Relaxed structures: Ge0.875Sn0.125/Si0.1875Ge0.75Sn0.0625 on Ge0.9Sn0.1(001)

Each layer is strained to the substrate's lattice, and an alloy is one quasirandom cell.

Bulk Si0.1875Ge0.75Sn0.0625, strained in its (001) plane (24 Ge, 6 Si and 2 Sn atoms), relaxed in r2SCAN+rVV10:
32
Lattice="8.1162 0 0 0 8.1162 0 0 0 11.2081" pbc="T T T"
Ge 0.101 0.003 0.62
Ge 3.964 8.093 0.642
Si 4.07 4.083 0.74
Ge 8.106 4.058 0.719
Ge 2.054 4.076 2.09
Si 6.064 4.083 2.097
Ge 2.027 8.1 2.108
Sn 6.094 8.097 2.11
Ge 2.033 2.037 3.498
Ge 6.082 2.149 3.547
Si 6.086 5.967 3.535
Ge 2.028 6.08 3.489
Ge 4.05 2.048 4.934
Ge 0.007 2.053 4.927
Ge 4.059 6.063 4.873
Ge 8.112 6.058 4.867
Ge 0.025 4.086 6.314
Ge 4.03 4.082 6.319
Ge 0.002 8.084 6.282
Ge 4.053 8.088 6.288
Ge 2.024 4.092 7.732
Ge 6.089 4.166 7.664
Ge 6.085 8.004 7.668
Ge 2.029 8.086 7.733
Sn 6.107 2.029 9.134
Ge 2.008 2.058 9.124
Si 2.033 6.065 9.098
Si 6.084 6.082 9.102
Ge 0.013 6.069 10.443
Ge 4.046 6.042 10.468
Si 0.099 2.048 10.572
Ge 3.964 2.078 10.594

A superlattice of the two layers (79 Ge, 9 Si and 8 Sn atoms), relaxed in r2SCAN:
96
Lattice="8.1162 0 0 0 8.1162 0 0 0 34.1733" pbc="T T T"
Ge 4.085 8.109 0.738
Ge 8.094 8.081 0.698
Ge 0 4.084 0.751
Ge 4.061 4.056 0.777
Ge 2.017 4.086 2.129
Ge 2.015 8.078 2.105
Ge 6.104 4.062 2.178
Ge 6.107 8.101 2.165
Ge 1.945 2.034 3.442
Ge 6.18 2.021 3.554
Ge 2.041 6.07 3.572
Ge 6.082 6.085 3.613
Ge 0.058 2.038 4.98
Sn 4.011 2.035 4.989
Ge 0.025 6.071 4.981
Ge 4.039 6.065 5.039
Ge 0.108 8.105 6.349
Ge 0.032 4.066 6.427
Ge 4.042 4.117 6.546
Ge 3.938 8.037 6.47
Sn 6.118 0.054 7.844
Ge 6.131 4.026 7.859
Ge 1.999 4.089 7.942
Ge 1.985 8.078 7.933
Ge 1.946 2.025 9.302
Ge 6.187 2.123 9.369
Ge 2.007 6.086 9.421
Sn 6.094 6.019 9.502
Ge 0.026 2.045 10.842
Sn 4.049 2.043 10.843
Ge 0.107 6.083 10.942
Ge 3.943 6.078 10.954
Ge 0.028 0.006 12.299
Ge 0.041 4.06 12.298
Ge 4.022 4.122 12.403
Ge 4.034 8.055 12.391
Ge 6.122 4.092 13.715
Ge 6.115 8.081 13.729
Ge 1.995 4.06 13.766
Ge 2.004 8.113 13.795
Ge 6.169 2.033 15.075
Ge 1.953 2.057 15.145
Ge 2.008 6.055 15.195
Ge 6.109 6.08 15.196
Sn 4.079 2.079 16.621
Ge 8.103 2.057 16.582
Ge 4.05 6.033 16.608
Ge 0.007 6.071 16.617
Ge 0.064 0.013 17.953
Ge 3.981 8.021 18.019
Ge 8.072 4.06 18.061
Si 4.101 4.154 18.134
Ge 2.042 4.066 19.428
Ge 2.009 8.115 19.437
Si 6.072 4.11 19.493
Sn 6.097 8.08 19.497
Ge 2.006 6.085 20.829
Ge 2.034 2.037 20.856
Ge 6.076 2.152 20.913
Si 6.1 5.973 20.943
Ge 4.043 6.066 22.235
Ge 4.046 2.049 22.304
Ge 0.006 2.054 22.293
Ge 0.006 6.061 22.259
Ge 0.028 4.081 23.694
Ge 4.023 4.085 23.689
Ge 0.006 8.091 23.663
Ge 4.045 8.089 23.661
Ge 6.086 4.165 25.041
Ge 6.082 8.005 25.044
Ge 2.024 4.088 25.115
Ge 2.028 8.09 25.117
Sn 6.105 2.029 26.524
Ge 2.009 2.057 26.514
Si 2.032 6.066 26.478
Si 6.083 6.081 26.481
Ge 4.045 6.041 27.85
Ge 0.013 6.069 27.826
Si 0.103 2.047 27.965
Ge 3.959 2.076 27.987
Ge 0.106 8.114 29.223
Ge 3.959 8.088 29.242
Si 4.067 4.085 29.335
Ge 8.109 4.061 29.318
Ge 2.058 4.085 30.702
Si 6.061 4.082 30.685
Ge 2.031 8.088 30.723
Sn 6.093 8.095 30.704
Ge 2.035 2.037 32.099
Ge 6.084 2.151 32.137
Si 6.078 5.962 32.12
Ge 2.036 6.076 32.136
Ge 4.056 2.048 33.53
Ge 0.004 2.056 33.524
Ge 4.096 6.058 33.517
Ge 8.077 6.051 33.471
